Relaxed structures from a DFT study of B on N's site in BN (F-43m)

They can include metastable forms and reference structures, such as a clean host or a free molecule. Learned potentials proposed many of the starting structures, and made any amorphous part.

A periodic cell (B129N127, charge -1, net moment 1 μB), relaxed in r2SCAN:
256
Lattice="-7.2192 7.2192 7.2192 7.2192 -7.2192 7.2192 7.2192 7.2192 -7.2192" pbc="T T T"
B 7.215 5.418 -5.411
N 4.509 4.514 -4.509
N 8.124 4.513 -4.506
N 6.315 6.324 -4.504
N 4.51 8.123 -4.51
B 5.412 5.415 -3.611
B 9.022 5.412 -3.61
B 3.607 7.221 -3.608
B 7.216 7.22 -3.608
N 4.512 2.709 -2.708
N 8.121 2.706 -2.707
N 2.705 4.513 -2.705
N 6.315 4.512 -2.708
N 9.926 4.509 -2.706
N 4.51 6.318 -2.705
N 8.118 6.316 -2.707
N 2.707 8.123 -2.706
B 3.61 1.807 -1.807
B 7.218 1.805 -1.806
B 10.83 1.803 -1.803
B 1.803 3.611 -1.804
B 5.414 3.61 -1.807
B 9.022 3.608 -1.806
B 3.609 5.414 -1.803
B 7.217 5.413 -1.807
B 1.808 7.215 -1.799
B 5.413 7.221 -1.804
B 3.606 9.027 -1.801
B 1.803 10.839 -1.798
N 4.515 0.906 -0.903
N 8.119 0.904 -0.901
N 11.731 0.902 -0.901
N 2.706 2.708 -0.903
N 6.316 2.708 -0.903
N 9.925 2.706 -0.902
N 0.901 4.512 -0.902
N 4.512 4.512 -0.903
N 8.117 4.508 -0.903
N 2.71 6.313 -0.901
N 6.316 6.317 -0.903
N 0.911 8.112 -0.897
N 4.512 8.123 -0.902
N 2.709 9.929 -0.9
N 0.943 11.766 -0.9
B 3.613 0.004 -0.003
B 7.218 0.001 0.001
B 10.828 -0.001 0.002
B 1.803 1.803 -0.002
B 5.414 1.807 0
B 9.022 1.805 0.001
B 12.633 1.803 0
B 3.609 3.609 0
B 7.217 3.609 0
B 1.804 5.414 0.003
B 5.414 5.415 0
B 9.019 5.41 -0.003
B -0.007 7.22 0.011
B 3.61 7.22 0.003
B 1.803 9.03 0.011
B 0.06 10.848 0.019
N 0.905 -0.897 0.904
N 4.514 -0.901 0.901
N 8.119 -0.901 0.904
N 11.728 -0.899 0.905
N 2.706 0.903 0.9
N 6.316 0.904 0.902
N 9.924 0.904 0.904
N 13.534 0.902 0.902
N 0.898 2.706 0.899
N 4.511 2.707 0.9
N 8.12 2.708 0.902
N -0.903 4.51 0.904
N 2.706 4.511 0.9
N 6.316 4.513 0.9
N 9.925 4.51 0.901
N 0.905 6.311 0.906
N 4.513 6.318 0.9
N -0.905 8.081 0.938
N 2.712 8.118 0.906
N 0.943 9.928 0.938
N -0.899 11.753 0.925
B 3.61 -1.806 1.804
B 7.217 -1.805 1.805
B 10.828 -1.805 1.805
B 1.802 -0.001 1.803
B 5.411 0 1.804
B 9.022 0.002 1.807
B 12.631 -0.001 1.806
B -0.002 1.803 1.804
B 3.605 1.804 1.802
B 7.215 1.808 1.808
B 10.829 1.806 1.805
B -1.805 3.609 1.805
B 1.8 3.607 1.801
B 5.412 3.611 1.806
B 9.023 3.612 1.804
B 0.001 5.412 1.809
B 3.61 5.414 1.804
B 7.22 5.418 1.802
B -1.799 7.207 1.816
B 1.806 7.218 1.808
B 5.417 7.223 1.801
B 0.002 9.021 1.799
B 3.612 9.023 1.809
B 1.817 10.823 1.816
N 4.514 -2.709 2.708
N 8.119 -2.706 2.709
N 2.706 -0.904 2.706
N 6.315 -0.906 2.704
N 9.924 -0.9 2.71
N 0.899 0.902 2.706
N 4.508 0.899 2.701
N 8.12 0.904 2.707
N -0.904 2.706 2.708
N 2.694 2.706 2.694
N 6.314 2.709 2.705
N 9.929 2.709 2.704
N -2.706 4.51 2.708
N 0.901 4.509 2.708
N 4.508 4.516 2.698
N 8.124 4.515 2.701
N -0.902 6.303 2.72
N 2.708 6.315 2.708
N 6.317 6.33 2.694
N -2.709 8.118 2.713
N 0.907 8.117 2.714
N 4.514 8.122 2.708
N -0.901 9.925 2.706
N 2.72 9.925 2.72
B 3.613 -3.613 3.614
B 7.218 -3.608 3.611
B 10.828 -3.608 3.609
B 5.411 -1.806 3.61
B 9.022 -1.803 3.611
B 3.606 -0.002 3.608
B 7.213 -0.004 3.606
B -1.807 1.805 3.611
B 1.802 1.802 3.607
B 5.403 1.811 3.611
B 9.027 1.81 3.606
B -3.609 3.612 3.61
B 0.001 3.608 3.611
B 3.598 3.604 3.597
B 7.212 3.62 3.611
B -1.802 5.41 3.614
B 1.805 5.412 3.612
B 5.42 5.425 3.597
B -3.608 7.221 3.609
B 0.002 7.216 3.612
B 3.611 7.218 3.612
B -1.804 9.024 3.605
B 1.807 9.021 3.612
B -0.001 10.827 3.605
N 4.515 -4.513 4.516
N 8.119 -4.511 4.514
N 6.316 -2.707 4.513
N 4.508 -0.908 4.509
N 8.12 -0.903 4.514
N -0.904 0.904 4.514
N 2.7 0.898 4.508
N 6.311 0.893 4.503
N -2.708 2.708 4.513
N 0.901 2.706 4.512
N 4.477 2.709 4.471
N 8.13 2.713 4.503
N -4.507 4.515 4.509
N -0.902 4.508 4.516
N 2.701 4.513 4.509
N 6.314 4.547 4.471
N -2.705 6.317 4.513
N 0.902 6.316 4.515
N 4.51 6.322 4.509
N -4.511 8.125 4.512
N -0.902 8.121 4.513
N 2.708 8.121 4.515
B 7.218 -5.416 5.415
B 5.414 -3.61 5.416
B 3.605 -1.808 5.414
B 7.215 -1.802 5.418
B 1.802 -0.003 5.412
B 5.403 0.001 5.421
B 0.001 1.805 5.415
B 3.615 1.802 5.412
B 7.263 1.761 5.37
B -1.805 3.609 5.416
B 1.809 3.608 5.415
B 5.395 3.628 5.354
B -3.607 5.418 5.414
B 0.002 5.413 5.417
B 3.606 5.418 5.418
B 7.221 5.408 5.412
B -5.412 7.221 5.412
B -1.803 7.221 5.413
B 1.803 7.22 5.417
B 5.415 7.214 5.415
N 8.121 -6.316 6.316
N 6.316 -4.513 6.318
N 4.511 -2.709 6.317
N 2.694 -0.916 6.316
N 6.314 -0.905 6.319
N 0.901 0.902 6.316
N 4.477 0.862 6.319
N -0.902 2.708 6.318
N 2.708 2.706 6.315
N -2.706 4.513 6.317
N 0.902 4.512 6.318
N 4.489 4.534 6.313
N -4.499 6.33 6.316
N -0.902 6.317 6.318
N 2.699 6.324 6.318
N 6.318 6.315 6.315
B 6.265 2.759 6.369
B 3.609 -3.61 7.219
B 7.217 -3.61 7.219
B 5.412 -1.804 7.221
B 0.001 0.001 7.217
B 3.598 -0.012 7.213
B 5.395 1.744 7.238
B -1.805 1.807 7.219
B 1.809 1.805 7.218
B -3.611 3.611 7.221
B 0.002 3.61 7.22
B 3.62 3.607 7.217
B -5.403 5.425 7.213
B -1.805 5.415 7.219
B 1.805 5.415 7.221
B 5.416 5.403 7.217
B 7.218 7.214 7.218
N 4.512 -4.513 8.121
N 0.901 -0.902 8.119
N 4.508 -0.912 8.125
N -0.902 0.906 8.118
N 2.701 0.899 8.123
N -2.706 2.707 8.123
N 0.902 2.709 8.121
N 4.489 2.703 8.144
N -4.503 4.516 8.125
N -0.902 4.512 8.121
N 2.703 4.514 8.124
B 3.61 -1.806 9.023
B 1.805 0.002 9.022
B 0.002 1.807 9.023
B 3.606 1.808 9.027
B -1.805 3.609 9.025
B 1.805 3.612 9.025
B 5.416 3.607 9.013
N 2.708 -0.901 9.925
N 0.902 0.905 9.926
N -0.902 2.708 9.927
N 2.699 2.709 9.934
B 1.806 -1.802 10.827
B 0.002 0.002 10.826
B -1.803 1.803 10.83
B 1.803 1.808 10.83
N 0.906 -0.896 11.727
N -0.902 0.903 11.731

A periodic cell (B129N127, charge -2), relaxed in r2SCAN:
256
Lattice="-7.2192 7.2192 7.2192 7.2192 -7.2192 7.2192 7.2192 7.2192 -7.2192" pbc="T T T"
B 7.221 5.416 -5.416
N 4.516 4.51 -4.511
N 6.318 6.32 -4.515
N 4.512 8.12 -4.512
B 3.614 3.605 -3.605
B 7.223 3.612 -3.61
B 5.419 5.416 -3.611
B 3.609 7.215 -3.607
B 5.411 9.022 -3.611
N 2.711 4.508 -2.703
N 6.319 4.524 -2.719
N 4.516 6.316 -2.705
N 2.719 8.118 -2.695
N 4.511 9.922 -2.709
B 7.22 1.806 -1.79
B 10.828 1.809 -1.807
B 1.808 3.605 -1.8
B 5.426 3.612 -1.807
B 9.026 3.612 -1.807
B 3.614 5.41 -1.8
B 7.223 5.415 -1.807
B 1.807 7.215 -1.804
B 5.416 7.217 -1.803
B 3.61 9.019 -1.803
N 0.901 0.901 -0.902
N 11.731 0.904 -0.902
N 2.701 2.708 -0.902
N 6.318 2.741 -0.936
N 9.934 2.714 -0.909
N 0.902 4.51 -0.898
N 4.511 4.517 -0.903
N 8.127 4.521 -0.909
N 2.708 6.316 -0.898
N 6.318 6.317 -0.902
N 0.902 8.12 -0.902
N 4.515 8.12 -0.899
N 2.705 9.922 -0.903
B 0.001 0.001 0.001
B 10.82 0.002 0.003
B 1.812 1.802 0.003
B 5.405 1.814 -0.009
B 9.009 1.806 -0.001
B 12.632 1.804 0.001
B 0.002 3.608 0.002
B 3.606 3.612 0.012
B 7.22 3.595 -0.001
B 1.803 5.416 0.005
B 5.416 5.406 0.003
B 3.611 7.217 0.002
B 7.218 7.218 0.001
B 1.803 9.022 -0.002
B 3.607 10.829 -0.004
B 1.804 12.631 -0.004
N 0.901 -0.902 0.901
N 11.731 -0.902 0.905
N -0.903 0.902 0.903
N 2.707 0.902 0.903
B 6.316 0.902 0.903
N 9.925 0.902 0.903
N 0.901 2.707 0.905
N 4.477 2.741 0.904
N 8.155 2.741 0.901
N -0.903 4.512 0.903
N 2.695 4.524 0.906
N 6.316 4.512 0.903
N 0.898 6.32 0.904
N 4.512 6.317 0.905
N -0.903 8.122 0.903
N 2.707 8.122 0.903
N 0.898 9.923 0.901
N -0.903 11.731 0.903
N 2.695 11.719 0.899
B 7.22 -1.79 1.807
B 10.828 -1.807 1.81
B 1.812 0.002 1.803
B 5.405 -0.009 1.814
B 9.009 -0.001 1.807
B 12.632 0.001 1.805
B 0.001 1.804 1.805
B 3.623 1.806 1.807
B 7.227 1.814 1.814
B 10.82 1.802 1.803
B 1.804 3.612 1.81
B 5.412 3.595 1.807
B 9.026 3.612 1.793
B -0.003 5.416 1.808
B 3.607 5.415 1.81
B 7.216 5.406 1.803
B -1.805 7.22 1.806
B 1.803 7.221 1.808
B 5.414 7.218 1.805
B -0.001 9.024 1.806
B 3.611 9.027 1.803
B -1.803 10.827 1.808
B 1.803 10.827 1.8
N 2.701 -0.903 2.708
N 6.318 -0.936 2.741
N 9.934 -0.909 2.714
N 0.901 0.904 2.707
N 4.477 0.904 2.741
N 8.155 0.901 2.742
N -0.904 2.704 2.704
N 2.698 2.714 2.714
N 6.314 2.741 2.741
N 9.931 2.708 2.708
N 0.898 4.514 2.708
N 4.505 4.521 2.714
N 8.121 4.517 2.708
N -0.905 6.317 2.707
N 2.705 6.321 2.708
N 6.314 6.317 2.707
N -2.708 8.12 2.707
N 0.902 8.124 2.707
N 4.515 8.123 2.704
N -0.901 9.926 2.707
N 2.708 9.927 2.703
N 0.902 11.733 2.703
B 3.614 -3.605 3.605
B 7.223 -3.61 3.612
B 1.808 -1.8 3.605
B 5.426 -1.808 3.613
B 9.026 -1.808 3.613
B 0.002 0.002 3.608
B 3.606 0.012 3.613
B 7.22 -0.001 3.595
B 1.804 1.809 3.612
B 5.412 1.806 3.595
B 9.026 1.793 3.613
B -0.005 3.608 3.608
B 3.606 3.612 3.613
B 7.207 3.612 3.613
B 10.824 3.605 3.605
B -1.81 5.412 3.61
B 1.8 5.419 3.614
B 5.409 5.415 3.612
B 9.019 5.41 3.605
B -0.003 7.222 3.618
B 3.61 7.224 3.608
B 7.217 7.217 3.608
B -1.803 9.022 3.618
B 1.807 9.028 3.61
N 4.516 -4.511 4.511
N 2.711 -2.703 4.508
N 6.319 -2.719 4.524
N 0.902 -0.898 4.511
N 4.511 -0.903 4.517
N 8.127 -0.909 4.521
N -0.903 0.902 4.512
N 2.695 0.906 4.524
N 6.316 0.902 4.512
N 0.898 2.708 4.514
N 4.505 2.714 4.521
N 8.121 2.708 4.517
N -0.906 4.5 4.5
N 2.702 4.516 4.516
N 6.313 4.524 4.524
N 9.922 4.508 4.508
N -2.714 6.31 4.504
N 0.902 6.316 4.507
N 4.511 6.321 4.514
N 8.117 6.316 4.511
N -0.903 8.122 4.513
N 2.719 8.125 4.5
N -2.708 9.927 4.507
N 0.908 9.933 4.504
B 7.221 -5.416 5.416
B 5.419 -3.611 5.416
B 3.614 -1.8 5.41
B 7.223 -1.807 5.415
B 1.803 0.005 5.416
B 5.416 0.002 5.407
B -0.003 1.807 5.416
B 3.607 1.809 5.415
B 7.216 1.802 5.407
B -1.81 3.609 5.412
B 1.8 3.614 5.419
B 5.409 3.612 5.415
B 9.019 3.605 5.41
B -3.613 5.412 5.412
B -0.013 5.412 5.412
B 3.605 5.419 5.419
B 7.214 5.416 5.416
B -1.807 7.218 5.429
B 1.807 7.231 5.412
B 5.411 7.221 5.416
B -3.613 9.012 5.412
N 6.318 -4.515 6.32
N 4.516 -2.706 6.316
N 2.708 -0.898 6.316
N 6.318 -0.902 6.318
N 0.898 0.904 6.32
N 4.512 0.904 6.318
N -0.905 2.707 6.317
N 2.705 2.708 6.321
N 6.314 2.707 6.318
N -2.714 4.503 6.311
N 0.902 4.507 6.317
N 4.511 4.514 6.321
N 8.117 4.51 6.316
N -4.521 6.31 6.311
N -0.905 6.283 6.283
N 2.712 6.316 6.317
N 6.315 6.32 6.32
N -2.742 8.12 6.283
N 0.936 8.123 6.283
B 3.609 -3.607 7.215
B 1.807 -1.805 7.215
B 5.416 -1.803 7.217
B 3.611 0.002 7.217
B 7.218 0.001 7.218
B -1.805 1.806 7.22
B 1.803 1.807 7.222
B 5.414 1.804 7.218
B -0.003 3.618 7.222
B 3.61 3.608 7.224
B 7.217 3.608 7.217
B -1.807 5.429 7.218
B 1.807 5.412 7.231
B 5.411 5.416 7.222
B -3.596 7.218 7.218
B 0.008 7.21 7.211
N 4.512 -4.512 8.12
N 2.719 -2.695 8.119
N 0.902 -0.902 8.12
N 4.515 -0.899 8.12
N -0.903 0.902 8.122
N 2.707 0.902 8.122
N -2.708 2.707 8.12
N 0.902 2.707 8.124
N 4.515 2.704 8.123
N -0.903 4.512 8.122
N 2.719 4.5 8.125
N -2.742 6.283 8.12
N 0.936 6.283 8.124
B 5.411 -3.611 9.022
B 3.61 -1.803 9.019
B 1.803 -0.003 9.022
B -0.001 1.806 9.024
B 3.611 1.803 9.027
B -1.803 3.618 9.022
B 1.807 3.609 9.029
B -3.613 5.412 9.012
N 4.511 -2.709 9.922
N 2.705 -0.903 9.922
N 0.898 0.901 9.923
N -0.901 2.707 9.926
N 2.708 2.703 9.927
N -2.708 4.507 9.927
N 0.908 4.503 9.933
B 3.607 -0.004 10.829
B -1.803 1.807 10.827
B 1.803 1.8 10.828
N -0.903 0.902 11.731
N 2.695 0.899 11.719
N 0.902 2.703 11.733
B 1.804 -0.004 12.631
